Relaxed structures from a DFT study of P on Ga's site in GaAs (F-43m)

They can include metastable forms and reference structures, such as a clean host or a free molecule. Learned potentials proposed many of the starting structures, and made any amorphous part.

A periodic cell (As108Ga107P), relaxed in HSE06:
216
Lattice="0 0 -17.0037 17.0042 0 0 0 -17.0043 0" pbc="T T T"
Ga 0.012 -5.68 -16.992
Ga 5.688 -5.688 -16.996
Ga 5.68 -0.012 -16.992
P 0.767 -0.767 -16.237
As 1.426 -15.619 -15.578
As 7.09 -15.586 -15.587
As 12.762 -15.551 -15.629
As 4.221 -12.784 -15.592
As 9.919 -12.75 -15.592
As 15.551 -12.762 -15.629
As 1.414 -9.92 -15.59
As 7.079 -9.928 -15.591
As 12.75 -9.919 -15.592
As 4.256 -7.094 -15.585
As 9.928 -7.079 -15.591
As 15.586 -7.09 -15.587
As 1.425 -4.264 -15.579
As 7.094 -4.256 -15.585
As 12.783 -4.221 -15.592
As 4.263 -1.425 -15.579
As 9.92 -1.414 -15.59
As 15.619 -1.426 -15.578
Ga 14.168 -16.933 -14.19
Ga 5.67 -14.174 -14.171
Ga 11.342 -14.169 -14.183
Ga 16.933 -14.168 -14.19
Ga 2.827 -11.342 -14.177
Ga 8.503 -11.337 -14.173
Ga 14.169 -11.343 -14.183
Ga 0 -8.506 -14.168
Ga 5.67 -8.511 -14.168
Ga 11.337 -8.503 -14.173
Ga 2.84 -5.681 -14.164
Ga 8.511 -5.67 -14.168
Ga 14.174 -5.67 -14.17
Ga 5.681 -2.84 -14.164
Ga 11.342 -2.827 -14.177
Ga 8.506 0 -14.168
Ga 0.002 -2.878 -14.126
Ga 2.878 -0.002 -14.126
As 9.927 -15.586 -12.76
As 1.411 -12.784 -12.783
As 7.086 -12.753 -12.757
As 12.751 -12.751 -12.759
As 4.249 -9.93 -12.755
As 9.918 -9.918 -12.757
As 15.586 -9.927 -12.76
As 7.086 -7.086 -12.754
As 12.753 -7.086 -12.757
As 4.253 -4.253 -12.751
As 9.931 -4.249 -12.755
As 12.784 -1.411 -12.783
As 4.283 -15.582 -12.721
As 15.587 -15.587 -12.731
As 1.419 -7.094 -12.748
As 15.582 -4.283 -12.721
As 1.425 -1.425 -12.74
As 7.094 -1.419 -12.748
Ga 0 -11.352 -11.35
Ga 11.352 0 -11.35
Ga 2.833 -14.174 -11.334
Ga 8.505 -14.173 -11.34
Ga 14.16 -14.161 -11.329
Ga 5.669 -11.342 -11.335
Ga 11.335 -11.335 -11.34
Ga 2.836 -8.511 -11.334
Ga 8.503 -8.503 -11.337
Ga 14.173 -8.505 -11.34
Ga 0.008 -5.688 -11.316
Ga 5.67 -5.67 -11.334
Ga 11.342 -5.669 -11.335
Ga 2.84 -2.84 -11.323
Ga 8.511 -2.836 -11.334
Ga 14.173 -2.833 -11.334
Ga 0.012 -0.012 -11.324
Ga 5.688 -0.008 -11.316
As 1.417 -15.586 -9.914
As 7.095 -15.586 -9.909
As 12.752 -15.587 -9.918
As 4.247 -12.753 -9.918
As 9.916 -12.751 -9.924
As 15.587 -12.752 -9.918
As 1.413 -9.928 -9.925
As 7.083 -9.919 -9.921
As 12.751 -9.916 -9.924
As 4.25 -7.086 -9.918
As 9.919 -7.083 -9.921
As 15.586 -7.095 -9.91
As 1.419 -4.256 -9.91
As 7.086 -4.25 -9.918
As 12.753 -4.247 -9.918
As 4.256 -1.419 -9.91
As 9.928 -1.413 -9.925
As 15.586 -1.417 -9.914
Ga 14.172 -17 -8.497
Ga 5.664 -14.173 -8.499
Ga 11.331 -14.168 -8.505
Ga 16.999 -14.172 -8.497
Ga 2.831 -11.337 -8.501
Ga 8.5 -11.336 -8.504
Ga 14.168 -11.331 -8.505
Ga 0 -8.508 -8.496
Ga 5.667 -8.503 -8.501
Ga 11.335 -8.5 -8.504
Ga 2.836 -5.67 -8.493
Ga 8.503 -5.667 -8.501
Ga 14.173 -5.664 -8.499
Ga 0 -2.836 -8.498
Ga 5.67 -2.836 -8.493
Ga 11.337 -2.831 -8.501
Ga 2.836 0 -8.498
Ga 8.509 0 -8.496
As 4.244 -15.586 -7.077
As 9.921 -15.586 -7.083
As 15.584 -15.584 -7.078
As 1.412 -12.751 -7.085
As 7.08 -12.751 -7.088
As 12.747 -12.747 -7.095
As 4.247 -9.918 -7.086
As 9.915 -9.915 -7.089
As 15.585 -9.921 -7.083
As 1.413 -7.079 -7.076
As 7.083 -7.083 -7.085
As 12.751 -7.08 -7.088
As 4.249 -4.249 -7.074
As 9.918 -4.247 -7.086
As 15.586 -4.244 -7.077
As 1.414 -1.414 -7.084
As 7.079 -1.413 -7.076
As 12.75 -1.412 -7.085
Ga 11.342 -16.996 -5.663
Ga 2.821 -14.169 -5.662
Ga 8.499 -14.168 -5.673
Ga 14.158 -14.158 -5.669
Ga 5.664 -11.335 -5.669
Ga 11.332 -11.332 -5.672
Ga 16.996 -11.342 -5.663
Ga 2.831 -8.503 -5.667
Ga 8.5 -8.5 -5.669
Ga 14.168 -8.499 -5.673
Ga 0 -5.654 -5.652
Ga 5.669 -5.669 -5.663
Ga 11.335 -5.664 -5.669
Ga 2.827 -2.827 -5.662
Ga 8.503 -2.831 -5.667
Ga 14.169 -2.821 -5.662
Ga 0.001 -0.001 -5.66
Ga 5.654 0 -5.652
As 7.086 -15.587 -4.252
As 12.75 -15.577 -4.254
As 4.245 -12.751 -4.253
As 15.577 -12.75 -4.254
As 9.909 -12.747 -4.257
As 1.412 -9.919 -4.254
As 7.08 -9.916 -4.253
As 12.747 -9.909 -4.257
As 4.247 -7.086 -4.251
As 9.916 -7.08 -4.253
As 15.587 -7.086 -4.252
As 7.086 -4.247 -4.251
As 12.751 -4.245 -4.253
As 9.919 -1.412 -4.254
As 1.375 -15.551 -4.242
As 1.411 -4.221 -4.221
As 4.221 -1.411 -4.221
As 15.551 -1.375 -4.242
Ga 8.507 -17 -2.832
Ga 2.814 -16.933 -2.836
Ga 14.223 -16.882 -2.781
Ga 5.675 -14.161 -2.844
Ga 11.335 -14.158 -2.846
Ga 16.882 -14.223 -2.781
Ga 2.821 -11.343 -2.835
Ga 8.499 -11.331 -2.836
Ga 14.158 -11.335 -2.846
Ga 5.664 -8.505 -2.831
Ga 11.331 -8.499 -2.836
Ga 16.999 -8.507 -2.833
Ga 2.833 -5.67 -2.831
Ga 8.505 -5.664 -2.831
Ga 14.161 -5.675 -2.844
Ga 5.67 -2.833 -2.831
Ga 11.342 -2.821 -2.835
Ga 16.933 -2.814 -2.836
As 1.375 -12.762 -1.453
As 12.762 -1.375 -1.453
As 4.273 -15.587 -1.417
As 9.926 -15.584 -1.421
As 7.086 -12.752 -1.417
As 12.75 -12.75 -1.428
As 4.244 -9.927 -1.418
As 9.921 -9.921 -1.419
As 15.584 -9.926 -1.421
As 1.417 -7.09 -1.419
As 7.094 -7.095 -1.418
As 12.752 -7.086 -1.417
As 4.283 -4.283 -1.422
As 15.587 -4.273 -1.417
As 9.927 -4.244 -1.418
As 1.426 -1.426 -1.385
As 7.09 -1.417 -1.419
As 15.73 -15.73 -1.274
Ga 2.814 -14.168 -0.071
Ga 14.223 -14.223 -0.122
Ga 14.168 -2.814 -0.071
Ga 8.507 -14.172 -0.005
Ga 5.654 -11.352 0
Ga 0.001 -11.344 0.001
Ga 11.342 -11.342 -0.008
Ga 2.836 -8.506 0
Ga 8.508 -8.508 0
Ga 14.172 -8.507 -0.005
Ga 11.352 -5.654 0
Ga 2.878 -2.878 0.002
Ga 8.506 -2.836 0
Ga 11.344 -0.001 0.001

A periodic cell (As108Ga107P, charge +1, net moment 1 μB), relaxed in HSE06:
216
Lattice="0 0 -17.0037 17.0042 0 0 0 -17.0043 0" pbc="T T T"
Ga 14.179 -14.179 -17
Ga 5.669 -5.669 -16.982
P 2.844 -2.844 -16.994
Ga 0.001 -0.001 -16.956
As 1.417 -15.568 -15.581
As 7.084 -15.588 -15.583
As 12.75 -15.585 -15.587
As 9.917 -12.752 -15.587
As 15.585 -12.75 -15.587
As 4.253 -12.749 -15.585
As 1.415 -9.921 -15.586
As 7.084 -9.918 -15.588
As 12.752 -9.918 -15.587
As 4.248 -7.091 -15.589
As 9.918 -7.085 -15.588
As 15.588 -7.084 -15.583
As 12.749 -4.253 -15.585
As 1.387 -4.247 -15.592
As 7.091 -4.248 -15.589
As 4.247 -1.387 -15.592
As 9.921 -1.416 -15.586
As 15.568 -1.417 -15.581
Ga 2.802 -16.983 -14.152
Ga 14.157 -16.994 -14.159
Ga 5.668 -14.167 -14.17
Ga 11.334 -14.167 -14.168
Ga 16.994 -14.157 -14.159
Ga 2.834 -11.335 -14.167
Ga 8.503 -11.335 -14.169
Ga 14.167 -11.334 -14.168
Ga 0 -8.505 -14.17
Ga 5.673 -8.506 -14.165
Ga 11.335 -8.503 -14.169
Ga 2.855 -5.669 -14.169
Ga 8.506 -5.673 -14.165
Ga 14.166 -5.668 -14.17
Ga 5.669 -2.855 -14.169
Ga 11.335 -2.834 -14.167
Ga 16.983 -2.802 -14.151
Ga 8.505 0 -14.17
As 4.255 -15.588 -12.755
As 9.919 -15.587 -12.752
As 7.085 -12.752 -12.753
As 12.752 -12.752 -12.752
As 4.25 -9.918 -12.753
As 9.919 -9.919 -12.753
As 15.587 -9.919 -12.752
As 1.414 -7.075 -12.763
As 7.086 -7.086 -12.752
As 12.752 -7.085 -12.753
As 9.918 -4.25 -12.753
As 15.588 -4.255 -12.755
As 7.075 -1.414 -12.763
As 15.584 -15.584 -12.75
As 1.417 -12.75 -12.75
As 4.248 -4.248 -12.747
As 1.414 -1.414 -12.74
As 12.75 -1.417 -12.75
Ga 16.996 -16.996 -11.326
Ga 2.833 -14.169 -11.334
Ga 8.503 -14.169 -11.335
Ga 14.167 -14.167 -11.331
Ga -0.001 -11.335 -11.332
Ga 5.669 -11.335 -11.335
Ga 11.336 -11.336 -11.335
Ga 2.835 -8.498 -11.34
Ga 8.504 -8.504 -11.334
Ga 14.169 -8.503 -11.335
Ga 0 -5.668 -11.333
Ga 5.673 -5.673 -11.332
Ga 11.335 -5.669 -11.335
Ga 2.833 -2.833 -11.325
Ga 8.498 -2.835 -11.34
Ga 14.169 -2.833 -11.334
Ga 5.668 0 -11.333
Ga 11.335 0.001 -11.332
As 1.417 -15.585 -9.917
As 7.086 -15.587 -9.92
As 12.753 -15.588 -9.916
As 4.251 -12.752 -9.921
As 9.919 -12.753 -9.919
As 15.588 -12.753 -9.916
As 1.418 -9.917 -9.921
As 7.085 -9.919 -9.919
As 12.753 -9.919 -9.919
As 4.25 -7.085 -9.92
As 9.919 -7.085 -9.919
As 15.587 -7.086 -9.92
As 1.416 -4.252 -9.917
As 7.084 -4.25 -9.92
As 12.752 -4.251 -9.921
As 4.252 -1.416 -9.917
As 9.917 -1.418 -9.921
As 15.585 -1.417 -9.917
Ga 2.834 -17.002 -8.503
Ga 0 -14.171 -8.497
Ga 5.67 -14.167 -8.504
Ga 11.337 -14.17 -8.501
Ga 2.835 -11.338 -8.5
Ga 8.503 -11.336 -8.502
Ga 14.169 -11.337 -8.501
Ga -0.001 -8.506 -8.503
Ga 5.669 -8.503 -8.503
Ga 11.336 -8.503 -8.502
Ga 2.834 -5.671 -8.503
Ga 8.503 -5.669 -8.503
Ga 14.167 -5.67 -8.504
Ga 5.671 -2.834 -8.503
Ga 11.338 -2.835 -8.5
Ga 17.002 -2.834 -8.503
Ga 8.506 0.001 -8.503
Ga 14.17 0 -8.497
As 4.251 -15.585 -7.088
As 9.922 -15.588 -7.085
As 15.59 -15.59 -7.08
As 1.419 -12.759 -7.079
As 7.086 -12.752 -7.086
As 12.755 -12.755 -7.084
As 4.251 -9.917 -7.086
As 9.919 -9.919 -7.085
As 15.588 -9.922 -7.085
As 1.417 -7.088 -7.088
As 7.085 -7.085 -7.086
As 12.752 -7.086 -7.086
As 4.253 -4.253 -7.089
As 9.917 -4.251 -7.086
As 15.585 -4.251 -7.088
As 1.416 -1.416 -7.089
As 7.088 -1.417 -7.088
As 12.759 -1.419 -7.079
Ga 5.679 -16.994 -5.681
Ga 2.838 -14.179 -5.66
Ga 8.507 -14.167 -5.671
Ga 14.172 -14.172 -5.666
Ga 0 -11.341 -5.668
Ga 5.67 -11.334 -5.671
Ga 11.337 -11.337 -5.669
Ga 2.833 -8.504 -5.669
Ga 8.503 -8.503 -5.669
Ga 14.167 -8.507 -5.671
Ga 5.668 -5.668 -5.672
Ga 11.334 -5.67 -5.671
Ga 16.994 -5.679 -5.681
Ga 2.835 -2.835 -5.683
Ga 8.504 -2.833 -5.669
Ga 14.178 -2.838 -5.66
Ga 0.004 -0.004 -5.665
Ga 11.341 0 -5.668
As 7.088 -15.584 -4.254
As 9.922 -12.753 -4.25
As 4.251 -12.75 -4.253
As 1.417 -9.921 -4.253
As 7.086 -9.918 -4.251
As 12.753 -9.922 -4.25
As 9.918 -7.086 -4.251
As 15.584 -7.088 -4.254
As 1.416 -4.257 -4.271
As 12.75 -4.251 -4.253
As 4.257 -1.417 -4.271
As 9.921 -1.417 -4.253
As 1.42 -15.606 -4.232
As 12.759 -15.59 -4.248
As 15.59 -12.759 -4.248
As 4.255 -7.083 -4.25
As 7.083 -4.255 -4.25
As 15.606 -1.42 -4.232
Ga 2.802 -5.687 -2.855
Ga 5.687 -2.802 -2.855
Ga 8.512 -16.996 -2.842
Ga 0.004 -14.173 -2.83
Ga 5.679 -14.157 -2.844
Ga 11.341 -14.17 -2.834
Ga 2.834 -11.335 -2.836
Ga 8.506 -11.335 -2.835
Ga 14.17 -11.341 -2.834
Ga 5.668 -8.505 -2.834
Ga 11.335 -8.506 -2.835
Ga 16.996 -8.512 -2.842
Ga 8.505 -5.668 -2.834
Ga 14.157 -5.679 -2.844
Ga 0 -2.883 -2.834
Ga 11.335 -2.834 -2.836
Ga 2.882 -0.001 -2.834
Ga 14.173 -0.004 -2.83
As 4.257 -15.568 -1.418
As 9.921 -15.585 -1.417
As 15.606 -15.606 -1.414
As 12.759 -12.759 -1.415
As 1.416 -12.75 -1.418
As 7.088 -12.75 -1.417
As 4.252 -9.921 -1.419
As 9.917 -9.917 -1.416
As 15.585 -9.921 -1.417
As 1.414 -7.098 -1.42
As 7.075 -7.075 -1.42
As 12.75 -7.088 -1.417
As 9.921 -4.252 -1.418
As 15.568 -4.257 -1.418
As 4.246 -4.246 -1.447
As 1.449 -1.449 -1.386
As 7.098 -1.414 -1.42
As 12.749 -1.416 -1.418
Ga 5.687 -16.983 -0.032
Ga 11.335 -17.002 0
Ga 2.835 -14.155 0.001
Ga 8.504 -14.169 -0.001
Ga 5.671 -11.335 0
Ga 11.338 -11.338 0.001
Ga 17.002 -11.335 0
Ga 2.833 -8.513 -0.001
Ga 8.498 -8.498 0.001
Ga 14.169 -8.504 -0.001
Ga 11.335 -5.671 0
Ga 16.983 -5.687 -0.032
Ga 8.513 -2.833 -0.001
Ga 14.155 -2.835 0.001

A periodic cell (As108Ga107P, charge +2), relaxed in HSE06:
216
Lattice="0 0 -17.0037 17.0042 0 0 0 -17.0043 0" pbc="T T T"
Ga 11.345 -11.345 -16.999
Ga 5.659 -5.659 -16.997
Ga 14.159 -14.159 -16.943
Ga 2.845 -2.845 -16.939
As 1.372 -15.635 -15.631
As 7.09 -15.586 -15.585
As 12.726 -15.583 -15.584
As 4.229 -12.776 -15.585
As 9.916 -12.751 -15.588
As 15.583 -12.726 -15.584
As 1.419 -9.915 -15.585
As 7.078 -9.926 -15.59
As 12.75 -9.916 -15.588
As 4.254 -7.089 -15.587
As 9.926 -7.078 -15.59
As 15.586 -7.09 -15.585
As 1.422 -4.28 -15.581
As 7.089 -4.254 -15.587
As 12.776 -4.229 -15.585
As 4.279 -1.422 -15.581
As 9.915 -1.419 -15.585
As 15.635 -1.372 -15.631
Ga 14.161 -16.942 -14.161
Ga 5.671 -14.174 -14.173
Ga 11.318 -14.155 -14.154
Ga 16.941 -14.161 -14.161
Ga 2.831 -11.335 -14.173
Ga 8.499 -11.333 -14.169
Ga 14.155 -11.318 -14.154
Ga 0.001 -8.503 -14.166
Ga 5.672 -8.507 -14.168
Ga 11.333 -8.499 -14.169
Ga 2.851 -5.688 -14.152
Ga 8.507 -5.672 -14.168
Ga 14.174 -5.671 -14.173
Ga 5.688 -2.851 -14.152
Ga 0.065 -2.845 -14.158
Ga 11.335 -2.831 -14.173
Ga 2.845 -0.065 -14.158
Ga 8.503 -0.001 -14.166
As 4.229 -15.585 -12.775
As 9.916 -15.588 -12.751
As 1.419 -12.776 -12.775
As 7.081 -12.755 -12.755
As 4.249 -9.923 -12.755
As 9.917 -9.917 -12.754
As 15.588 -9.916 -12.751
As 7.087 -7.087 -12.753
As 12.755 -7.081 -12.755
As 9.923 -4.249 -12.755
As 15.585 -4.229 -12.775
As 12.776 -1.419 -12.775
As 15.584 -15.584 -12.726
As 12.748 -12.748 -12.749
As 1.417 -7.089 -12.75
As 4.257 -4.257 -12.747
As 1.422 -1.422 -12.724
As 7.089 -1.417 -12.75
Ga 11.346 -17 -11.346
Ga 2.831 -14.174 -11.333
Ga 8.499 -14.17 -11.333
Ga 14.155 -14.155 -11.318
Ga 5.669 -11.337 -11.335
Ga 11.33 -11.33 -11.33
Ga 17 -11.346 -11.345
Ga 2.836 -8.507 -11.332
Ga 8.503 -8.503 -11.334
Ga 14.17 -8.499 -11.333
Ga 0.006 -5.659 -11.344
Ga 5.675 -5.675 -11.329
Ga 11.337 -5.669 -11.335
Ga 2.851 -2.851 -11.316
Ga 8.507 -2.836 -11.332
Ga 14.174 -2.831 -11.333
Ga 0.001 -0.001 -11.313
Ga 5.659 -0.006 -11.345
As 1.419 -15.586 -9.914
As 7.078 -15.59 -9.926
As 12.75 -15.588 -9.916
As 4.249 -12.755 -9.923
As 9.917 -12.753 -9.918
As 15.587 -12.75 -9.916
As 1.414 -9.926 -9.926
As 7.084 -9.92 -9.92
As 12.753 -9.917 -9.918
As 4.251 -7.087 -9.917
As 9.92 -7.084 -9.92
As 15.589 -7.078 -9.926
As 1.417 -4.254 -9.915
As 7.087 -4.251 -9.917
As 12.755 -4.249 -9.923
As 4.254 -1.417 -9.915
As 9.926 -1.414 -9.926
As 15.586 -1.419 -9.914
Ga 0 -14.167 -8.502
Ga 5.671 -14.17 -8.505
Ga 11.333 -14.169 -8.499
Ga 2.835 -11.333 -8.505
Ga 8.502 -11.335 -8.502
Ga 14.169 -11.333 -8.499
Ga 0.001 -8.502 -8.502
Ga 5.67 -8.503 -8.501
Ga 11.335 -8.502 -8.502
Ga 2.836 -5.672 -8.497
Ga 8.503 -5.67 -8.501
Ga 14.17 -5.671 -8.505
Ga 0.001 -2.838 -8.501
Ga 5.672 -2.836 -8.497
Ga 11.333 -2.835 -8.505
Ga 2.838 -0.001 -8.501
Ga 8.502 -0.001 -8.502
Ga 14.167 0 -8.502
As 4.253 -15.588 -7.088
As 9.925 -15.589 -7.079
As 15.585 -15.585 -7.091
As 1.416 -12.751 -7.088
As 7.086 -12.753 -7.087
As 12.754 -12.754 -7.083
As 4.25 -9.917 -7.087
As 9.919 -9.919 -7.085
As 15.589 -9.925 -7.079
As 1.414 -7.078 -7.078
As 7.084 -7.084 -7.084
As 12.753 -7.086 -7.087
As 9.917 -4.25 -7.087
As 15.588 -4.253 -7.088
As 4.249 -4.249 -7.081
As 1.419 -1.419 -7.089
As 7.078 -1.414 -7.078
As 12.75 -1.416 -7.088
Ga 5.658 -17 -5.658
Ga 2.849 -14.155 -5.686
Ga 8.505 -14.169 -5.671
Ga 14.172 -14.172 -5.672
Ga 0.005 -11.345 -5.659
Ga 5.674 -11.33 -5.674
Ga 11.335 -11.335 -5.669
Ga 2.835 -8.499 -5.671
Ga 8.502 -8.502 -5.67
Ga 14.169 -8.505 -5.671
Ga 5.669 -5.669 -5.667
Ga 11.33 -5.674 -5.674
Ga 17 -5.658 -5.658
Ga 2.831 -2.831 -5.669
Ga 8.499 -2.835 -5.671
Ga 14.155 -2.849 -5.686
Ga 0 0 -5.691
Ga 11.345 -0.005 -5.659
As 1.419 -15.583 -4.278
As 7.088 -15.588 -4.254
As 9.921 -12.754 -4.25
As 4.255 -12.748 -4.256
As 1.416 -9.916 -4.254
As 7.086 -9.917 -4.251
As 12.754 -9.921 -4.25
As 9.917 -7.086 -4.251
As 15.588 -7.088 -4.254
As 12.748 -4.255 -4.256
As 9.916 -1.416 -4.254
As 15.583 -1.419 -4.278
As 12.773 -15.583 -4.231
As 15.583 -12.773 -4.231
As 4.249 -7.081 -4.249
As 1.419 -4.229 -4.228
As 7.081 -4.249 -4.249
As 4.229 -1.419 -4.228
Ga 2.843 -16.942 -2.843
Ga 0.061 -14.159 -2.845
Ga 5.686 -14.155 -2.849
Ga 11.332 -14.172 -2.832
Ga 2.849 -11.318 -2.849
Ga 8.505 -11.333 -2.835
Ga 14.172 -11.332 -2.832
Ga 0 -8.502 -2.838
Ga 5.671 -8.499 -2.834
Ga 11.333 -8.505 -2.835
Ga 2.831 -5.671 -2.83
Ga 8.499 -5.671 -2.834
Ga 14.155 -5.686 -2.849
Ga 5.671 -2.831 -2.83
Ga 11.318 -2.849 -2.849
Ga 16.942 -2.843 -2.843
Ga 14.159 -0.061 -2.845
Ga 8.502 0 -2.838
As 4.278 -15.584 -1.421
As 9.913 -15.585 -1.42
As 15.631 -15.631 -1.373
As 7.088 -12.75 -1.417
As 12.773 -12.773 -1.422
As 1.419 -12.726 -1.421
As 4.253 -9.916 -1.416
As 9.925 -9.925 -1.415
As 15.585 -9.913 -1.42
As 1.419 -7.09 -1.418
As 7.078 -7.078 -1.415
As 12.75 -7.088 -1.417
As 9.916 -4.253 -1.416
As 15.584 -4.278 -1.421
As 4.229 -4.229 -1.42
As 1.372 -1.372 -1.369
As 7.09 -1.419 -1.418
As 12.726 -1.419 -1.421
Ga 2.843 -14.161 -0.063
Ga 14.161 -2.843 -0.063
Ga 8.502 -14.167 0
Ga 0 -11.313 -0.001
Ga 5.658 -11.346 -0.004
Ga 2.838 -8.503 0.001
Ga 8.502 -8.502 0.001
Ga 14.167 -8.502 0
Ga 0.001 -5.691 0.001
Ga 11.346 -5.658 -0.004
Ga 8.503 -2.838 0.001
P -0.001 0.001 -0.001
Ga 5.691 -0.001 0.001
Ga 11.313 0 0
